Relaxed structures: I41/amd YSi2(001) on I-4 Cu2ZnGeTe4(001)

5 cells of YSi2(001) on 2 of Cu2ZnGeTe4(001), with [2-10] along [110]; the film is strained by −4.1% and −4.1% in the plane and +5.3% along its normal. The learned potential PET-MAD placed the film on the substrate, for up to three pairs of terminations. DFT then relaxed up to 6 Å on each side of the interface, with the rest of the substrate held and the rest of the film rigid, and the same atoms of each slab alone.

The interface (16 Cu, 8 Ge, 40 Si, 32 Te, 20 Y and 8 Zn atoms), relaxed in r2SCAN+rVV10:
124
Lattice="5.9938 5.9938 0 -5.9938 5.9938 0 0 0 50.4" pbc="T T F"
Ge 1.368 9.97 6.539
Te 1.425 7.291 6.649
Te -1.348 10.322 6.849
Te 1.09 2.091 6.864
Te -1.075 3.926 6.875
Cu 3.636 6.529 7.66
Cu 2.914 8.94 8.283
Zn 0.06 0.183 8.352
Cu 2.967 3.017 8.359
Zn -0.08 5.886 8.37
Te -1.522 7.536 9.819
Te 1.458 10.464 9.827
Te -1.576 1.617 9.948
Te 1.525 4.445 9.913
Cu 0 2.997 11.39
Ge -2.997 5.994 11.39
Ge 2.997 5.994 11.39
Cu 0 8.991 11.39
Te 1.432 1.493 12.897
Te -1.432 4.501 12.897
Te 1.432 7.486 12.897
Te -1.432 10.495 12.897
Cu 0 0 14.372
Zn -2.997 2.997 14.372
Zn 2.997 2.997 14.372
Cu 0 5.994 14.372
Te -4.501 4.562 15.847
Te 1.493 4.562 15.847
Te -1.493 7.426 15.847
Te 4.501 7.426 15.847
Ge 0 2.997 17.355
Cu -2.997 5.994 17.355
Cu 2.997 5.994 17.355
Ge 0 8.991 17.355
Te -1.565 4.489 18.862
Te 4.429 4.489 18.862
Te -4.429 7.498 18.862
Te 1.565 7.498 18.862
Zn 0 0 20.337
Cu -2.997 2.997 20.337
Cu 2.997 2.997 20.337
Zn 0 5.994 20.337
Te -1.504 1.565 21.812
Te 1.504 4.429 21.812
Te -1.504 7.559 21.812
Te 1.504 10.423 21.812
Cu 0 2.997 23.32
Ge -2.997 5.994 23.32
Ge 2.997 5.994 23.32
Cu 0 8.991 23.32
Te -1.404 4.525 24.837
Te 1.412 7.507 24.789
Te -1.386 10.491 24.821
Te 1.425 1.484 24.873
Zn 3.016 8.968 26.233
Zn 3.003 3.045 26.304
Cu -0.122 6.14 26.321
Cu 0.114 11.87 26.387
Te 1.672 4.875 27.639
Te -1.372 1.513 27.673
Te 1.383 10.167 27.842
Te -1.588 7.503 27.929
Ge 0.169 3.294 29.065
Cu -3.055 5.74 29.09
Si -0.012 8.634 30.07
Si -1.154 4.969 30.23
Si 3.725 7.362 30.306
Si 2.436 3.8 30.411
Si -4.923 6.302 30.4
Y -3.609 3.769 31.306
Y -2.363 7.415 31.416
Y 1.255 6.208 31.485
Y 4.822 5.01 31.677
Y 0.052 2.588 31.827
Si -1.21 4.992 32.626
Si 0.038 8.565 32.594
Si -4.68 6.145 32.737
Si 3.576 7.447 32.741
Si 2.446 3.789 32.787
Si -0.559 6.779 33.982
Si 0.661 10.318 34.034
Si 1.89 1.957 34.09
Si -1.836 3.254 34.057
Si 3.005 5.624 34.088
Y -0.564 0.798 35.272
Y 0.623 4.39 35.277
Y -2.948 5.59 35.35
Y -1.73 9.172 35.305
Y 1.821 7.985 35.376
Si 1.841 1.991 36.511
Si -1.756 3.19 36.511
Si 3.039 5.588 36.511
Si -0.557 6.786 36.511
Si 0.642 10.383 36.511
Si 0.042 2.594 37.876
Si -3.554 3.792 37.876
Si 4.837 4.991 37.876
Si 1.241 6.19 37.876
Si -2.355 7.389 37.876
Y 2.44 3.792 39.048
Y -1.156 4.991 39.048
Y -4.752 6.19 39.048
Y 3.639 7.388 39.048
Y 0.043 8.587 39.048
Si 0.043 2.59 40.257
Si -3.553 3.789 40.257
Si 4.838 4.988 40.257
Si 1.242 6.187 40.257
Si -2.354 7.385 40.257
Si -0.557 0.792 41.593
Si 0.641 4.388 41.593
Si -2.955 5.587 41.593
Si 1.84 7.984 41.593
Si -1.756 9.183 41.593
Y 1.842 1.989 42.76
Y -1.754 3.188 42.76
Y 3.041 5.585 42.76
Y -0.555 6.784 42.76
Y 0.643 10.38 42.76
Si -0.554 0.786 43.914
Si 0.644 4.383 43.914
Si -2.952 5.581 43.914
Si 1.843 7.979 43.914
Si -1.753 9.178 43.914

The strained slab of I41/amd YSi2(001) alone (40 Si and 20 Y atoms), relaxed in r2SCAN+rVV10:
60
Lattice="5.9938 5.9938 0 -5.9938 5.9938 0 0 0 26.88" pbc="T T F"
Si 2.444 3.784 6.625
Si -1.152 4.982 6.625
Si -4.748 6.181 6.625
Si 3.643 7.38 6.625
Si 0.047 8.579 6.625
Y 0.047 2.585 7.805
Y -3.549 3.784 7.805
Y 4.842 4.983 7.805
Y 1.246 6.181 7.805
Y -2.351 7.38 7.805
Si 2.444 3.784 8.947
Si -1.152 4.983 8.947
Si -4.748 6.182 8.947
Si 3.643 7.381 8.947
Si 0.047 8.579 8.947
Si 1.846 1.986 10.287
Si -1.75 3.185 10.287
Si 3.045 5.582 10.287
Si -0.552 6.781 10.287
Si 0.647 10.377 10.286
Y -0.551 0.788 11.512
Y 0.647 4.384 11.512
Y -2.949 5.583 11.512
Y 1.846 7.98 11.512
Y -1.75 9.179 11.512
Si 1.847 1.986 12.757
Si -1.749 3.185 12.757
Si 3.046 5.583 12.757
Si -0.55 6.781 12.757
Si 0.648 10.378 12.757
Si 0.049 2.589 14.122
Si -3.547 3.788 14.122
Si 4.844 4.986 14.122
Si 1.248 6.185 14.122
Si -2.348 7.384 14.122
Y 2.447 3.787 15.294
Y -1.149 4.986 15.294
Y -4.745 6.185 15.294
Y 3.646 7.383 15.294
Y 0.049 8.582 15.294
Si 0.05 2.586 16.503
Si -3.546 3.784 16.503
Si 4.845 4.983 16.503
Si 1.249 6.182 16.503
Si -2.347 7.38 16.503
Si -0.551 0.787 17.839
Si 0.648 4.383 17.839
Si -2.948 5.582 17.839
Si 1.847 7.979 17.839
Si -1.749 9.178 17.839
Y 1.849 1.984 19.005
Y -1.748 3.183 19.005
Y 3.047 5.58 19.005
Y -0.549 6.779 19.005
Y 0.65 10.375 19.005
Si -0.548 0.781 20.16
Si 0.651 4.378 20.16
Si -2.945 5.576 20.16
Si 1.85 7.974 20.16
Si -1.747 9.173 20.16
